Relaxed surfaces of CdMg4Se5 (Cmc21)

Miller indices refer to the conventional cell with roughly a = 21.2 Å, b = 7.3 Å, c = 6.9 Å. A slab's termination, or an adsorbate's site, needn't be the most stable one. Unless it was free, the lattice is the bulk crystal's, which may come from another functional.

A (310) slab (6 Cd, 24 Mg and 30 Se atoms), relaxed in r2SCAN:
60
Lattice="6.8731 0 0 0 15.2969 0 0 0 29.3932" pbc="T T F"
Se 0.795 0.724 7.025
Mg 3.133 0.365 7.772
Se 4.155 13.393 7.844
Se 0.795 4.786 8.092
Cd 6.59 14.073 8.283
Mg 0.082 2.458 8.766
Mg 3.137 4.57 8.77
Se 4.33 2.342 8.863
Se 0.8 8.861 9.112
Mg 0.096 6.516 9.81
Mg 3.157 8.685 9.774
Se 4.337 6.447 9.978
Mg 3.467 12.888 10.232
Se 0.877 12.9 10.343
Mg 0.049 10.495 10.885
Se 4.321 10.565 10.989
Se 0.816 1.704 11.18
Cd 3.481 1.71 11.341
Se 4.345 14.597 11.998
Mg 0.058 14.675 12.008
Se 0.919 5.956 12.243
Mg 3.493 5.895 12.377
Cd 0.082 3.539 12.95
Se 4.283 3.556 13.062
Se 0.898 10.02 13.312
Mg 3.48 10.032 13.368
Mg 0.067 7.674 13.961
Se 4.357 7.687 13.993
Se 0.915 14.114 14.358
Mg 3.499 14.113 14.384
Mg 0.062 11.769 15.009
Se 4.352 11.767 15.035
Se 0.92 2.898 15.4
Mg 3.504 2.911 15.432
Mg 0.043 0.553 16.025
Se 4.334 0.565 16.081
Se 0.846 7.029 16.331
Cd 3.518 7.046 16.443
Mg 0.057 4.69 17.016
Se 4.355 4.629 17.15
Mg 3.494 11.207 17.385
Se 0.908 11.285 17.395
Cd 0.044 8.875 18.052
Se 4.252 8.881 18.213
Se 0.885 0.02 18.404
Mg 3.485 0.09 18.509
Se 4.314 12.982 19.051
Mg 0.031 12.994 19.161
Se 0.901 4.138 19.415
Mg 6.594 1.9 19.619
Mg 3.533 4.069 19.583
Se 4.237 1.724 20.281
Se 0.893 8.243 20.53
Mg 6.574 6.015 20.623
Mg 3.519 8.127 20.627
Cd 3.154 11.809 21.11
Se 4.231 5.799 21.301
Se 0.719 12.489 21.549
Mg 6.569 10.22 21.621
Se 4.231 9.861 22.369

A (100) slab (2 Cd, 8 Mg and 10 Se atoms), relaxed in r2SCAN with the first 4 atoms held:
20
Lattice="6.8731 0 0 0 7.3466 0 0 0 22.932" pbc="T T F"
Mg 3.43 2.45 11.393
Se 0.854 2.473 11.358
Se 4.291 4.873 11.358
Mg 6.867 4.897 11.393
Se 0.78 2.355 7.078
Se 4.217 4.992 7.078
Mg 3.166 2.804 7.628
Mg 6.602 4.543 7.628
Mg 0.018 1.223 9.222
Mg 3.454 6.124 9.222
Se 4.284 1.229 9.293
Se 0.847 6.117 9.293
Se 4.22 1.299 13.546
Se 0.784 6.048 13.546
Cd 0.041 1.268 13.622
Cd 3.477 6.079 13.622
Mg 3.15 2.825 15.27
Mg 6.586 4.521 15.27
Se 0.785 2.356 15.889
Se 4.221 4.991 15.889

A (110) slab (4 Cd, 16 Mg and 20 Se atoms), relaxed in r2SCAN with the first 16 atoms held:
40
Lattice="6.8731 0 0 0 11.2272 0 0 0 27.3293" pbc="T T F"
Se 4.291 9.548 11.332
Mg 6.867 9.59 11.343
Se 0.768 0.78 11.734
Cd 3.429 0.793 11.773
Se 4.281 5.614 12.708
Mg 6.865 5.632 12.709
Se 0.844 8.017 13.197
Mg 3.429 7.999 13.196
Cd 6.866 1.61 14.132
Se 4.205 1.624 14.171
Mg 3.43 4.041 14.562
Se 0.854 4.082 14.573
Se 4.281 8.81 15.488
Mg 6.865 8.797 15.5
Se 0.854 11.167 16.007
Mg 3.43 11.193 15.973
Se 4.093 10.333 7.073
Se 0.775 1.829 7.539
Cd 6.514 10.771 7.736
Mg 3.126 1.181 8.04
Se 4.193 6.343 8.407
Mg 6.562 6.565 9.008
Mg 3.49 8.718 8.962
Se 0.859 8.804 9.04
Mg 0.003 2.443 9.884
Se 4.28 2.472 9.901
Mg 3.449 4.904 10.344
Se 0.847 4.826 10.427
Se 4.294 4.862 16.83
Mg 0.01 4.761 16.939
Se 0.828 7.204 17.342
Mg 3.433 7.234 17.395
Cd 3.071 3.029 18.213
Se 4.3 0.724 18.286
Mg 0.056 0.858 18.35
Se 0.651 3.275 18.889
Mg 6.579 8.458 19.257
Mg 3.115 10.129 19.631
Se 4.198 7.896 19.721
Se 0.742 10.498 20.228

A (010) slab (6 Cd, 24 Mg and 30 Se atoms), relaxed in r2SCAN:
60
Lattice="6.8731 0 0 0 21.2185 0 0 0 23.0001" pbc="T T F"
Se 4.238 2.206 6.977
Se 4.127 10.609 7.025
Se 4.238 19.012 6.977
Se 4.23 6.365 7.057
Se 4.23 14.853 7.057
Mg 6.556 2.144 7.776
Mg 6.563 6.347 7.797
Cd 6.507 10.609 7.839
Mg 6.563 14.871 7.797
Mg 6.556 19.075 7.776
Cd 3.578 0 8.215
Mg 3.53 4.263 8.303
Mg 3.533 8.476 8.284
Mg 3.533 12.742 8.284
Mg 3.53 16.956 8.303
Se 0.854 0 8.421
Se 0.903 4.239 8.527
Se 0.922 8.437 8.526
Se 0.922 12.782 8.526
Se 0.903 16.979 8.527
Se 4.294 0 10.849
Se 4.38 4.243 10.8
Se 4.391 8.433 10.772
Se 4.391 12.786 10.772
Se 4.38 16.975 10.8
Cd 0.085 0 11.001
Mg 0.094 4.257 11.002
Mg 0.097 8.464 10.99
Mg 0.097 12.754 10.99
Mg 0.094 16.962 11.002
Mg 3.533 2.145 12.01
Mg 3.53 6.353 11.998
Cd 3.521 10.609 11.999
Mg 3.53 14.866 11.998
Mg 3.533 19.074 12.01
Se 0.955 2.177 12.229
Se 0.944 6.366 12.2
Se 0.857 10.609 12.151
Se 0.944 14.852 12.2
Se 0.955 19.042 12.229
Se 4.359 2.172 14.474
Se 4.34 6.37 14.473
Se 4.34 14.849 14.473
Se 4.359 19.046 14.474
Se 4.29 10.609 14.579
Mg 0.096 2.133 14.716
Mg 0.094 6.347 14.698
Mg 0.094 14.872 14.698
Mg 0.096 19.085 14.716
Cd 0.142 10.609 14.785
Cd 3.071 0 15.161
Mg 3.126 4.262 15.203
Mg 3.12 8.465 15.224
Mg 3.12 12.753 15.224
Mg 3.126 16.957 15.203
Se 0.793 4.244 15.943
Se 0.793 16.975 15.943
Se 0.69 0 15.975
Se 0.801 8.403 16.023
Se 0.801 12.815 16.023
